Relaxed point defects in MgHgSn2P4 (I-4)

Each is one defect in a periodic cell, named by the atoms that it adds and removes. Nearby atoms may have rearranged, and its site needn't be the most stable one. Unless it was free, the lattice is the bulk crystal's, which may come from another functional.

One interstitial Co atom (CoHg6Mg6P24Sn12, charge +3, atomic moments summing to 1.8 μB), loosely relaxed in r2SCAN+rVV10:
49
Lattice="2.9444 -8.8331 -5.7527 2.9444 8.8331 -5.7527 8.8331 -2.9444 5.7527" pbc="T T T"
Mg 5.888 -0.011 -11.481
Hg 5.92 -2.968 -8.665
Hg 5.826 2.96 -8.623
P 4.352 -4.364 -7.219
P 7.375 -1.464 -7.24
P 4.385 1.425 -7.202
Mg 8.812 -2.871 -5.784
Sn 5.904 -0.013 -5.844
Sn 5.712 -5.824 -5.743
Mg 2.953 -2.933 -5.703
Sn 11.737 0.002 -5.697
Co 8.892 -5.849 -5.373
P 7.318 -4.447 -4.366
P 7.38 1.435 -4.436
P 4.396 4.423 -4.448
P 4.388 -7.368 -4.317
P 13.241 -4.4 -4.317
P 4.566 -1.517 -4.332
P 10.302 -1.51 -4.324
Sn 5.884 2.928 -3.165
Hg 2.786 -0.261 -3.146
Sn 5.864 -8.81 -2.901
Sn 11.768 -2.952 -2.902
Hg 8.81 -0.004 -2.906
Sn 5.97 -2.936 -2.792
Hg 8.874 -5.911 -2.58
P 4.44 -4.408 -1.472
P 10.346 1.457 -1.5
P 7.314 -7.422 -1.396
P 10.363 -4.347 -1.358
P 1.452 -1.473 -1.404
P 7.401 -1.463 -1.378
P 10.283 -10.295 -1.336
P 4.722 1.88 -1.166
P 7.088 4.066 -1.23
Sn 2.957 -2.965 -0.077
Mg 11.76 -0.031 -0.06
Mg 5.887 -5.864 -0.04
Sn 8.84 -2.93 0.049
Mg 5.872 -0.061 -0.008
Sn 8.992 2.888 -0.004
P 10.263 -7.328 1.415
P 7.367 -4.451 1.43
P 4.32 -1.45 1.394
P 7.422 1.468 1.387
P 10.27 -1.393 1.462
Hg 6.07 -2.684 2.647
Sn 8.848 -5.88 2.874
Sn 8.788 -0.022 2.974

One interstitial Co atom (CoHg6Mg6P24Sn12, charge +1, atomic moments summing to 1.9 μB), relaxed in r2SCAN+rVV10:
49
Lattice="2.9444 -8.8331 -5.7527 2.9444 8.8331 -5.7527 8.8331 -2.9444 5.7527" pbc="T T T"
Hg 5.881 -2.925 -8.67
Sn 8.704 0 -8.636
Hg 5.888 2.959 -8.587
P 7.336 -1.465 -7.154
P 4.4 1.444 -7.162
P 4.45 -4.419 -7.147
Sn 5.908 -5.916 -5.758
Mg 8.827 -2.929 -5.755
Mg 14.638 -2.919 -5.803
Mg 2.955 2.966 -5.767
Mg 2.957 -2.97 -5.727
Sn 5.876 0.003 -5.736
Sn 11.764 -0.004 -5.628
P 4.378 -7.356 -4.369
P 7.352 1.502 -4.36
P 4.452 4.428 -4.351
P 7.35 -4.421 -4.349
P 13.191 -4.394 -4.345
P 4.46 -1.515 -4.322
P 10.302 -1.512 -4.285
Co 8.791 -8.824 -2.955
Hg 8.856 -5.8 -2.857
Sn 5.915 -2.967 -2.887
Sn 11.78 -2.954 -2.854
Hg 2.963 -0.048 -2.869
Hg 8.816 0.038 -2.862
Sn 5.893 2.958 -2.92
Hg 8.828 5.77 -2.881
Sn 11.767 2.965 -2.842
P 10.257 -10.179 -1.482
P 7.375 -7.469 -1.458
P 4.442 1.512 -1.463
P 4.449 -4.378 -1.417
P 10.351 -4.405 -1.379
P 1.446 -1.467 -1.396
P 7.369 -1.521 -1.436
P 10.301 1.512 -1.402
P 7.311 4.39 -1.409
Mg 5.92 -5.904 -0.052
Mg 5.897 -0.003 -0.115
Sn 2.967 -2.916 -0.004
Sn 8.845 -2.941 0.006
Sn 8.788 2.934 0.013
P 7.392 -4.447 1.4
P 10.334 -1.481 1.406
P 10.275 -7.315 1.47
P 4.406 -1.371 1.454
P 7.382 1.355 1.464
Sn 8.964 0 2.88

One interstitial Co atom (CoHg6Mg6P24Sn12, charge -1), loosely relaxed in r2SCAN+rVV10:
49
Lattice="2.9444 -8.8331 -5.7527 2.9444 8.8331 -5.7527 8.8331 -2.9444 5.7527" pbc="T T T"
Hg 5.897 -3.005 -8.686
P 4.343 -4.424 -7.225
P 7.323 -1.415 -7.213
P 4.389 1.464 -7.178
Mg 8.838 -2.882 -5.851
Sn 5.823 -5.872 -5.815
Sn 5.852 -0.007 -5.758
Sn 11.854 -0.169 -5.686
Mg 3.021 8.67 -5.727
P 7.243 -4.271 -4.468
P 4.322 -7.303 -4.4
P 7.371 1.497 -4.417
P 4.511 4.421 -4.393
P 13.183 -4.436 -4.331
P 10.27 -1.508 -4.292
P 4.353 -1.436 -4.324
Sn 5.746 -8.719 -2.911
Hg 8.755 -5.555 -2.942
Sn 5.834 -2.899 -2.912
Sn 11.776 -2.941 -2.883
Hg 2.796 0.063 -2.869
Sn 5.889 2.929 -2.936
Hg 2.919 -5.782 -2.804
Hg 8.785 0.03 -2.85
Hg 8.891 5.713 -2.804
Co 9.054 -9.173 -2.468
P 7.601 -7.55 -1.672
P 4.392 1.515 -1.466
P 4.565 -4.459 -1.416
P 10.306 -4.322 -1.383
P 1.54 -1.596 -1.4
P 7.27 -1.457 -1.407
P 10.325 1.514 -1.447
P 7.305 4.347 -1.424
P 10.422 -10.477 -1.334
Mg 6.114 -6.067 -0.169
Mg 11.746 -5.891 -0.018
Sn 8.79 -2.876 0.011
Mg 11.783 0.043 -0.019
Mg 5.833 0.076 0.021
Sn 8.777 2.872 0.02
Sn 3.195 -2.889 0.093
P 10.265 -7.355 1.402
P 7.389 -4.48 1.359
P 10.213 -1.353 1.405
P 7.23 1.519 1.515
P 4.55 -1.241 1.711
Sn 8.859 -5.88 2.864
Sn 8.695 0.002 2.903

One interstitial Co atom (CoHg6Mg6P24Sn12, charge -3), relaxed in r2SCAN+rVV10:
49
Lattice="2.9444 -8.8331 -5.7527 2.9444 8.8331 -5.7527 8.8331 -2.9444 5.7527" pbc="T T T"
Hg 5.984 -2.928 -8.745
P 7.43 -1.361 -7.26
P 4.418 1.464 -7.278
P 4.476 -4.375 -7.213
Sn 5.865 -5.889 -5.776
Mg 8.819 -2.906 -5.837
Sn 5.888 0.018 -5.837
Mg 8.592 3.15 -5.686
Mg 3.171 8.43 -5.53
P 10.368 -1.457 -4.476
P 4.502 4.453 -4.501
P 4.489 -7.434 -4.356
P 13.095 -4.515 -4.353
P 7.34 -4.378 -4.404
P 4.428 -1.478 -4.433
P 7.265 1.495 -4.336
Hg 2.94 -5.865 -3.033
Sn 5.847 -2.977 -2.969
Sn 11.78 -2.914 -2.98
Hg 2.792 -0.041 -3.006
Hg 8.945 0.021 -2.968
Sn 5.793 2.984 -2.953
Sn 6.03 -8.612 -2.774
Hg 8.793 -5.848 -2.84
Co 9.592 -9.554 -2.482
Hg 8.978 5.613 -2.41
P 1.415 -1.602 -1.587
P 7.31 -1.463 -1.571
P 4.288 1.52 -1.568
P 4.328 -4.329 -1.532
P 10.279 -4.285 -1.466
P 10.322 1.567 -1.517
P 7.244 4.237 -1.332
P 7.189 -7.091 -1.192
P 10.824 -10.512 -1.096
Sn 8.836 -8.794 -0.257
Mg 5.734 -0.022 -0.259
Mg 11.827 0.096 -0.179
Mg 11.738 -5.852 -0.113
Sn 8.743 -2.862 -0.043
Sn 3.127 -2.656 0.038
Sn 8.612 2.57 0.193
P 10.266 -7.36 1.249
P 10.329 -1.373 1.236
P 7.309 -4.349 1.387
P 6.766 0.873 1.838
P 4.994 -0.993 1.927
Sn 8.793 -5.916 2.695
Sn 9.006 -0.083 2.933

One interstitial Co atom (CoHg6Mg6P24Sn12, charge -2, atomic moments summing to 0.9 μB), loosely relaxed in r2SCAN+rVV10:
49
Lattice="2.9444 -8.8331 -5.7527 2.9444 8.8331 -5.7527 8.8331 -2.9444 5.7527" pbc="T T T"
Hg 5.938 -3.03 -8.741
Hg 5.95 2.912 -8.573
P 4.399 -4.438 -7.229
P 7.326 -1.446 -7.235
P 4.388 1.421 -7.176
Mg 8.821 -2.915 -5.851
Sn 5.85 -5.931 -5.812
Sn 5.845 -0.064 -5.764
Sn 11.75 0.029 -5.638
P 4.512 4.387 -4.454
P 4.368 -7.389 -4.417
P 7.31 -4.389 -4.444
P 13.239 -4.386 -4.375
P 7.308 1.447 -4.373
P 4.396 -1.548 -4.341
P 10.294 -1.523 -4.328
Hg 8.818 -5.795 -2.998
Sn 5.848 -8.758 -2.88
Sn 5.838 -3.041 -2.903
Sn 11.787 -2.968 -2.9
Hg 2.783 -0.118 -2.891
Hg 8.788 -0.016 -2.863
Sn 5.808 2.888 -2.936
Sn 11.769 2.926 -2.87
Hg 8.816 5.664 -2.914
Co 9.172 -8.383 -2.321
P 10.258 -10.267 -1.469
P 7.285 -1.556 -1.467
P 4.35 1.424 -1.491
P 7.265 4.312 -1.452
P 7.335 -7.312 -1.426
P 4.389 -4.373 -1.384
P 10.311 -4.402 -1.449
P 1.38 -1.571 -1.376
P 10.278 1.493 -1.436
Mg 5.861 -5.888 -0.053
Mg 5.845 -0.023 -0.06
Mg 11.724 -5.953 -0.028
Sn 8.795 -2.965 -0.032
Mg 11.77 0.017 -0.039
Sn 8.791 2.939 0.024
Sn 3.163 -2.674 0.173
P 10.278 -1.485 1.347
P 7.401 -4.519 1.355
P 7.394 1.364 1.383
P 10.302 -7.373 1.503
P 5.053 -0.895 2.117
Sn 8.853 -0.053 2.858
Mg 8.778 -2.903 5.637

One interstitial Co atom (CoHg6Mg6P24Sn12, atomic moments summing to 1.1 μB), loosely relaxed in r2SCAN+rVV10:
49
Lattice="2.9444 -8.8331 -5.7527 2.9444 8.8331 -5.7527 8.8331 -2.9444 5.7527" pbc="T T T"
Hg 5.889 -2.996 -8.666
Sn 8.678 0.063 -8.654
Hg 5.863 3.018 -8.56
P 4.36 -4.426 -7.193
P 7.314 -1.436 -7.189
P 4.376 1.465 -7.174
Sn 5.848 -5.884 -5.793
Mg 8.825 -2.899 -5.812
Sn 5.848 0.002 -5.755
Mg 3.008 8.713 -5.733
Sn 11.846 -0.101 -5.648
P 4.342 -7.31 -4.375
P 7.282 -4.331 -4.416
P 7.352 1.506 -4.405
P 4.492 4.424 -4.375
P 13.198 -4.41 -4.325
P 4.387 -1.452 -4.317
P 10.275 -1.495 -4.295
Hg 8.819 -5.659 -2.94
Sn 5.858 -2.918 -2.901
Sn 11.763 -2.938 -2.876
Hg 2.841 0.039 -2.865
Hg 8.773 0.029 -2.865
Sn 5.882 2.93 -2.929
Hg 8.868 5.729 -2.859
Co 8.994 -9.188 -2.586
P 7.511 -7.545 -1.596
P 4.401 1.515 -1.46
P 4.537 -4.446 -1.417
P 10.307 -4.345 -1.385
P 1.53 -1.567 -1.39
P 7.29 -1.469 -1.414
P 10.307 1.513 -1.44
P 7.302 4.375 -1.434
P 10.385 -10.398 -1.33
Mg 6.055 -6.022 -0.125
Mg 11.763 -5.875 -0.004
Sn 8.797 -2.89 0.006
Mg 11.774 0.043 -0.009
Mg 5.854 0.069 -0.01
Sn 8.821 2.953 -0.02
Sn 3.134 -2.924 0.058
P 10.281 -7.324 1.427
P 7.394 -4.475 1.375
P 10.242 -1.391 1.408
P 7.347 1.515 1.411
P 4.463 -1.28 1.589
Sn 8.852 -5.875 2.888
Sn 8.766 0.02 2.88

One interstitial Co atom (CoHg6Mg6P24Sn12, charge +2, atomic moments summing to 2.6 μB), loosely relaxed in r2SCAN+rVV10:
49
Lattice="2.9444 -8.8331 -5.7527 2.9444 8.8331 -5.7527 8.8331 -2.9444 5.7527" pbc="T T T"
Hg 5.911 -2.958 -8.666
Hg 5.855 2.963 -8.601
P 4.318 -4.371 -7.243
P 7.368 -1.454 -7.22
P 4.392 1.433 -7.178
Sn 5.686 -5.867 -5.795
Mg 8.829 -2.886 -5.794
Sn 5.903 -0.008 -5.799
Mg 2.943 -2.906 -5.718
Sn 11.757 0.015 -5.715
Co 8.856 -5.851 -5.549
P 7.304 -4.477 -4.442
P 7.363 1.462 -4.386
P 4.432 4.409 -4.399
P 4.382 -7.385 -4.315
P 13.23 -4.388 -4.319
P 4.518 -1.491 -4.317
P 10.314 -1.498 -4.332
Sn 5.886 2.931 -3.026
Sn 5.87 -8.827 -2.903
Sn 11.766 -2.939 -2.885
Hg 2.969 -0.06 -2.887
Hg 8.842 0.014 -2.895
Sn 5.959 -2.938 -2.841
Hg 8.858 -5.912 -2.713
P 10.385 1.467 -1.479
P 10.283 -10.282 -1.365
P 7.322 -7.406 -1.414
P 4.463 -4.402 -1.447
P 10.321 -4.359 -1.389
P 1.473 -1.479 -1.399
P 7.404 -1.485 -1.406
P 4.512 1.664 -1.314
P 7.268 4.247 -1.349
Mg 5.904 -5.87 -0.006
Sn 2.969 -2.951 -0.038
Mg 5.855 -0.083 -0.031
Mg 11.773 -0.027 -0.015
Sn 8.985 2.913 -0.034
Mg 11.771 5.876 0.005
Sn 8.831 -2.934 0.068
P 7.388 1.485 1.31
P 10.29 -7.333 1.417
P 4.37 -1.474 1.435
P 7.365 -4.435 1.465
P 10.285 -1.422 1.476
Sn 8.875 -5.87 2.866
Hg 5.895 -2.889 2.878
Sn 8.763 -0.023 2.908

One interstitial Co atom (CoHg6Mg6P24Sn12, charge +4, atomic moments summing to 1.2 μB), loosely relaxed in r2SCAN+rVV10:
49
Lattice="2.9444 -8.8331 -5.7527 2.9444 8.8331 -5.7527 8.8331 -2.9444 5.7527" pbc="T T T"
Mg 5.887 -0.008 -11.483
Hg 5.912 -2.981 -8.681
Hg 5.829 2.952 -8.631
P 7.355 -1.467 -7.262
P 4.359 -4.361 -7.22
P 4.396 1.432 -7.203
Mg 8.808 -2.855 -5.793
Sn 5.904 -0.016 -5.838
Sn 5.718 -5.826 -5.741
Mg 2.953 -2.935 -5.698
Sn 11.739 0.007 -5.678
Co 8.92 -5.836 -5.398
P 4.395 4.421 -4.465
P 7.345 -4.463 -4.376
P 7.385 1.438 -4.447
P 4.391 -7.372 -4.323
P 13.238 -4.389 -4.322
P 4.569 -1.522 -4.338
P 10.303 -1.516 -4.324
Sn 5.878 2.924 -3.166
Hg 2.783 -0.274 -3.139
Sn 5.867 -8.812 -2.894
Sn 11.767 -2.951 -2.879
Hg 8.797 -0.004 -2.919
Sn 11.783 2.952 -2.859
Sn 5.976 -2.938 -2.785
Hg 8.859 -5.904 -2.576
P 4.435 -4.41 -1.485
P 10.317 1.456 -1.502
P 7.32 -7.426 -1.395
P 10.35 -4.351 -1.355
P 1.46 -1.474 -1.403
P 7.42 -1.468 -1.382
P 10.268 -10.295 -1.337
P 4.734 1.888 -1.161
P 7.09 4.081 -1.246
Sn 2.966 -2.963 -0.069
Mg 11.751 -0.026 -0.067
Mg 5.887 -5.859 -0.044
Mg 5.878 -0.062 -0.01
Sn 8.978 2.893 0.012
Sn 8.842 -2.933 0.072
P 10.265 -7.324 1.425
P 7.362 -4.457 1.433
P 4.332 -1.447 1.391
P 7.403 1.478 1.405
P 10.282 -1.39 1.464
Hg 6.069 -2.69 2.652
Sn 8.789 -0.028 2.986
